Relaxed surfaces of TmAgMo2O8 (P2/c)

Miller indices refer to the conventional cell with roughly a = 5.1 Å, b = 5.8 Å, c = 11.1 Å, beta = 114.7°. A slab's termination, or an adsorbate's site, needn't be the most stable one. Unless it was free, the lattice is the bulk crystal's, which may come from another functional.

A (010) slab (4 Ag, 8 Mo, 32 O and 4 Tm atoms), relaxed in r2SCAN:
48
Lattice="5.2269 0 0 -0.753 9.9396 0 0 0 26" pbc="T T F"
O 2.947 5.603 7.244
O 3.764 9.306 7.244
O 2.187 0.907 7.869
O 0.05 4.063 7.869
Mo 3.61 0.028 8.515
Mo 3.853 4.942 8.515
Ag 0.742 7.455 8.779
Tm 1.118 2.485 8.93
O 4.619 1.265 9.331
O 2.845 3.705 9.331
O 4.297 6.314 9.621
O 2.413 8.596 9.621
O 1.981 1.197 10.682
O 0.256 3.773 10.682
O 1.866 5.942 10.741
O -0.382 8.967 10.741
Tm 3.355 7.455 11.445
Ag 3.732 2.485 11.523
Mo 1.277 0.056 11.835
Mo 0.96 4.914 11.835
O -0.352 6.06 12.403
O 1.836 8.85 12.403
O 0.159 1.213 12.736
O 2.078 3.757 12.736
O 2.396 6.182 13.264
O 4.315 8.727 13.264
O 2.638 1.09 13.597
O 4.826 3.88 13.597
Mo 3.514 5.026 14.165
Mo 3.197 9.883 14.165
Ag 0.742 7.455 14.477
Tm 1.118 2.485 14.555
O 4.856 0.972 15.259
O 2.608 3.998 15.259
O 4.218 6.167 15.318
O 2.493 8.743 15.318
O 2.061 1.344 16.379
O 0.176 3.626 16.379
O 1.629 6.235 16.669
O -0.145 8.675 16.669
Tm 3.355 7.455 17.07
Ag 3.732 2.485 17.221
Mo 0.62 4.998 17.485
Mo 0.863 9.912 17.485
O 4.424 5.876 18.131
O 2.287 9.033 18.131
O 0.71 0.633 18.756
O 1.527 4.336 18.756

A (010) slab (6 Ag, 12 Mo, 48 O and 6 Tm atoms), relaxed in r2SCAN with the first 32 atoms held:
72
Lattice="5.2269 0 0 -0.753 9.9396 0 0 0 31.7401" pbc="T T F"
O 4.677 5.971 12.413
O 2.034 8.939 12.413
O 0.068 1.213 12.61
O 2.169 3.756 12.61
O 2.305 6.183 13.39
O 4.406 8.726 13.39
O 2.44 1.001 13.587
O -0.203 3.969 13.587
Mo 3.573 5.094 14.132
Mo 3.137 9.815 14.132
Tm 1.118 2.485 14.484
Ag 0.742 7.455 14.62
O 4.702 1.099 15.122
O 2.762 3.871 15.122
O 4.184 6.196 15.354
O 2.527 8.714 15.354
O 1.947 1.226 16.386
O 0.29 3.744 16.386
O 1.712 6.069 16.618
O -0.228 8.841 16.618
Ag 3.732 2.485 17.12
Tm 3.355 7.455 17.256
Mo 1.336 0.124 17.608
Mo 0.901 4.845 17.608
O 4.677 5.971 18.153
O 2.034 8.939 18.153
O 0.068 1.213 18.35
O 2.169 3.756 18.35
O 2.305 6.183 19.13
O 4.406 8.726 19.13
O 2.44 1.001 19.327
O -0.203 3.969 19.327
O 2.955 5.58 7.161
O 3.755 9.329 7.161
O 2.188 0.917 7.837
O 0.049 4.053 7.837
Mo 3.619 0.026 8.453
Mo 3.845 4.943 8.453
Tm 1.118 2.485 8.894
Ag 0.742 7.455 8.896
O 4.64 1.236 9.293
O 2.824 3.733 9.293
O 4.238 6.316 9.574
O 2.473 8.594 9.574
O 1.977 1.202 10.655
O 0.26 3.768 10.655
O 1.744 6.026 10.861
O -0.26 8.883 10.861
Ag 3.732 2.485 11.438
Tm 3.355 7.455 11.437
Mo 1.333 0.11 11.882
Mo 0.904 4.86 11.882
Mo 3.57 5.08 19.858
Mo 3.141 9.829 19.858
Tm 1.118 2.485 20.303
Ag 0.742 7.455 20.302
O 4.734 1.056 20.879
O 2.73 3.913 20.879
O 4.214 6.171 21.085
O 2.497 8.738 21.085
O 2.001 1.346 22.166
O 0.236 3.624 22.166
O 1.65 6.206 22.447
O -0.166 8.703 22.447
Ag 3.732 2.485 22.844
Tm 3.355 7.455 22.846
Mo 0.629 4.996 23.287
Mo 0.855 9.913 23.287
O 4.425 5.886 23.903
O 2.286 9.023 23.903
O 0.719 0.611 24.579
O 1.518 4.359 24.579
